Relaxed surfaces of Mo15S19 (P63/m)

Miller indices refer to the conventional cell with roughly a = 9.2 Å, c = 19.0 Å. A slab's termination, or an adsorbate's site, needn't be the most stable one. Unless it was free, the lattice is the bulk crystal's, which may come from another functional.

A (10-12) slab (60 Mo and 76 S atoms, net moment 1.6 μB), relaxed in r2SCAN:
136
Lattice="9.2482 0 0 0 24.9363 0 0 0 29.279" pbc="T T F"
S 3.277 2.191 7.232
S 4.483 23.886 7.832
Mo 5.303 1.207 8.172
S 6.149 3.544 8.74
Mo 3.043 0.538 8.936
S 3.279 20.727 9.001
S 1.529 8.212 9.137
S 7.305 0.297 9.197
S 6.225 12.701 9.406
Mo 3.877 2.95 9.472
S 9.147 5.095 9.572
S 4.528 17.554 9.618
Mo 8.654 7.399 9.763
S 4.615 9.634 9.87
S 3.395 5.265 9.951
Mo 5.332 19.81 10
Mo 4.064 11.942 10.113
Mo 5.284 24.311 10.112
S 8.065 9.709 10.171
S 1.735 2.175 10.411
S 6.161 22.053 10.466
Mo 6.161 1.908 10.573
S 3.403 14.362 10.626
S 6.483 6.789 10.69
Mo 3.065 19.096 10.727
S 2.915 23.882 10.761
Mo 1.471 6.464 10.911
Mo 5.457 4.591 11.044
S 1.882 11.319 10.995
S 7.359 19.033 11.113
Mo 6.184 11.002 11.152
Mo 3.86 21.649 11.212
Mo 0.917 9.078 11.347
Mo 3.712 1.134 11.48
Mo 5.548 13.574 11.541
Mo 8.334 5.614 11.767
Mo 3.046 3.851 11.928
Mo 5.262 17.988 11.874
S 7.371 3.375 12.022
S 1.743 20.68 11.975
Mo 3.785 10.168 12.066
S 6.226 15.782 12.145
Mo 7.794 8.285 12.175
S 5.805 0.335 12.449
S 2.777 7.919 12.387
Mo 3.159 12.78 12.509
Mo 6.152 20.605 12.493
S 7.485 12.629 12.726
S 2.981 17.611 12.65
S 1.182 5.041 12.93
Mo 3.938 15.389 12.995
Mo 5.264 2.84 13.095
S 5.843 9.481 13.144
S 4.614 5.158 13.218
Mo 3.733 19.901 13.252
S 4.598 22.211 13.404
Mo 0.654 7.334 13.484
S 0.106 9.654 13.513
S 8.011 21.842 13.483
S 2.985 2.048 13.558
Mo 5.39 11.78 13.619
S 1.848 14.422 13.739
S 7.686 6.523 13.93
S 0.008 18.55 14.05
Mo 6.192 14.403 14.145
S 5.834 18.836 14.069
Mo 0.824 20.812 14.254
S 3.099 11.2 14.369
S 1.525 23.238 14.91
Mo 3.8 13.626 15.025
Mo 7.68 20.035 15.134
S 8.039 15.602 15.21
S 4.616 15.887 15.229
S 6.186 2.978 15.349
S 2.776 20.016 15.54
S 1.639 7.454 15.721
Mo 8.483 22.658 15.66
Mo 3.97 2.168 15.795
S 5.861 12.596 15.796
S 4.518 24.784 15.766
S 0.026 12.227 15.875
Mo 0.891 14.537 16.027
S 8.029 0.02 16.135
S 0.01 4.343 16.061
Mo 8.608 6.662 16.184
S 3.442 4.461 16.349
Mo 0.686 19.049 16.284
S 1.643 16.827 16.629
S 6.388 21.809 16.553
S 8.067 9.166 16.83
Mo 7.72 13.833 16.786
Mo 1.466 21.658 16.77
S 1.847 1.582 16.892
Mo 6.078 1.217 17.104
S 7.647 18.656 17.134
Mo 0.839 24.27 17.213
S 6.501 6.127 17.257
S 2.881 13.758 17.304
Mo 1.578 5.65 17.351
Mo 8.61 16.45 17.405
Mo 5.538 3.888 17.512
Mo 8.324 20.864 17.738
Mo 0.912 8.368 17.799
Mo 3.707 0.423 17.932
Mo 0.764 12.789 18.067
Mo 7.688 23.436 18.127
Mo 8.415 4.911 18.235
S 6.513 15.405 18.166
S 2.743 23.119 18.284
Mo 3.153 3.038 18.368
S 1.71 10.556 18.518
S 7.389 2.712 18.589
Mo 1.559 15.342 18.552
Mo 7.712 7.594 18.706
S 1.221 20.076 18.653
S 7.711 12.385 18.813
S 2.889 7.327 18.868
S 5.807 24.729 19.108
Mo 8.588 10.127 19.167
Mo 0.56 22.495 19.166
S 1.229 4.237 19.328
Mo 8.541 14.628 19.279
S 0.009 24.804 19.409
Mo 5.218 2.103 19.516
S 4.725 4.406 19.707
S 0.096 16.884 19.661
Mo 0.747 6.552 19.807
S 7.648 21.737 19.873
S 3.095 1.29 20.142
S 6.567 9.205 20.082
Mo 1.581 8.964 20.343
S 1.345 13.71 20.278
S 7.724 5.958 20.539
Mo 8.569 8.295 21.107
S 0.141 10.551 21.447
S 1.347 7.311 22.047

A (10-11) slab (60 Mo and 76 S atoms, net moment 1 μB), relaxed in r2SCAN with the first 85 atoms held:
136
Lattice="9.2482 0 0 4.6241 20.7214 0 0 0 31.8558" pbc="T T F"
Mo 1.543 0.245 11.512
Mo 3.748 4.114 11.516
S 10.437 8.294 11.758
S 3.413 14.679 11.838
S 9.248 14.967 11.797
Mo 5.296 18.347 11.836
S 4.624 8.534 11.996
Mo 7.7 2.437 12.207
Mo 8.372 12.772 12.267
S 2.797 2.063 12.441
S 7.676 10.245 12.372
Mo 5.282 6.293 12.566
Mo 13.024 20.501 12.623
S 6.202 16.248 12.725
S 5.835 3.918 12.794
S 12.264 18.233 12.766
Mo 5.5 13.905 12.874
S 9.248 4.091 13.028
S 3.047 5.65 13.29
S 4.624 11.713 13.328
S 10.437 12.051 13.332
Mo 0.672 1.85 13.607
Mo 3.966 16.182 13.692
S 5.878 20.018 13.773
Mo 3.09 13.465 13.926
S 7.64 1.268 14.34
S 7.412 13.623 14.358
S 6.232 7.071 14.677
S 11.084 15.437 14.659
Mo 6.159 15.595 15.092
S 3.37 9.042 15.244
Mo 5.282 12.878 15.325
Mo 3.952 6.489 15.411
S 1.578 2.689 15.727
S 8.059 17.009 15.685
S 4.624 17.347 15.689
S 4.624 4.248 15.989
Mo 3.748 15.155 16.143
S 8.038 4.421 16.223
S 6.232 10.827 16.251
S 3.047 12.812 16.292
Mo 5.472 8.559 16.394
Mo 8.59 2.046 16.451
S 1.827 6.275 16.576
S 10.821 18.815 16.645
Mo 6.172 5.902 16.81
Mo 10.124 16.288 16.75
S 4.624 20.526 17.021
Mo 3.952 10.713 17.181
S 9.248 14.093 17.22
S 5.835 14.381 17.179
S 3.435 0.044 17.259
Mo 10.125 4.225 17.501
Mo 3.081 8.094 17.505
Mo 8.553 18.438 17.544
S 6.46 1.878 17.661
S 7.451 7.989 17.756
Mo 7.7 15.838 17.823
Mo 1.534 1.459 17.851
Mo 3.748 5.452 17.883
S 11.075 10.032 18.15
S 12.045 15.933 18.254
Mo 10.124 20.512 18.521
Mo 7.714 3.784 18.552
Mo 6.172 10.126 18.58
S 6.422 17.976 18.648
S 2.788 3.365 18.743
Mo 8.372 1.018 18.903
Mo 5.319 7.526 18.86
Mo 10.791 17.87 18.899
S 5.813 5.199 19.145
S 8.038 11.583 19.225
S 4.624 11.872 19.184
Mo 9.92 15.252 19.223
S 9.248 5.439 19.383
Mo 7.7 20.062 19.594
Mo 3.748 9.677 19.653
S 3.051 7.149 19.759
S 12.045 19.689 19.828
Mo 9.906 3.197 19.952
Mo 8.4 17.405 20.009
S 10.826 13.152 20.112
S 1.211 0.822 20.181
S 7.64 15.137 20.153
Mo 10.125 10.81 20.261
S 10.835 10.195 7.235
S 8.071 12.175 7.889
Mo 8.681 9.684 8.115
S 6.167 5.861 8.264
S 12.498 20.112 8.286
S 9.258 7.423 8.534
S 3.426 7.56 8.797
S 10.827 14.026 8.888
Mo 10.217 11.697 9.016
Mo 4.038 5.233 9.103
S 6.477 9.385 9.105
S 1.517 1.183 9.241
Mo 10.831 9.078 9.398
Mo 5.303 19.512 9.461
S 4.553 2.968 9.571
Mo 8.664 13.713 9.849
S 4.455 17.253 9.848
S 8.035 3.205 9.883
Mo 8.5 0.85 10.131
Mo 5.516 7.341 10.108
Mo 7.76 11.2 10.139
S 1.862 4.915 10.169
Mo 6.124 4.661 10.435
S 2.849 11.084 10.441
Mo 12.292 19.113 10.443
Mo 8.391 8.589 10.475
S 6.457 13.18 10.737
S 7.323 19.001 10.723
Mo 0.848 2.904 11.131
Mo 3.119 6.823 11.132
Mo 10.841 13.23 11.177
S 6.381 0.398 11.307
S 7.42 6.505 11.365
Mo 9.977 10.595 11.542
S 4.643 0.967 20.46
S 7.737 2.577 20.715
S 5.809 8.967 20.711
S 9.303 8.606 20.854
Mo 9.865 19.419 20.884
Mo 8.565 13.074 21.055
S 10.508 16.943 21.167
Mo 7.695 10.404 21.349
S 2.781 10.388 21.8
S 7.694 18.92 21.75
S 6.443 12.368 22.069
Mo 10.717 12.347 22.433
Mo 9.843 9.911 22.781
S 9.29 14.182 23.073
Mo 8.412 11.948 23.416
S 7.652 9.667 23.704
S 10.469 11.366 24.628
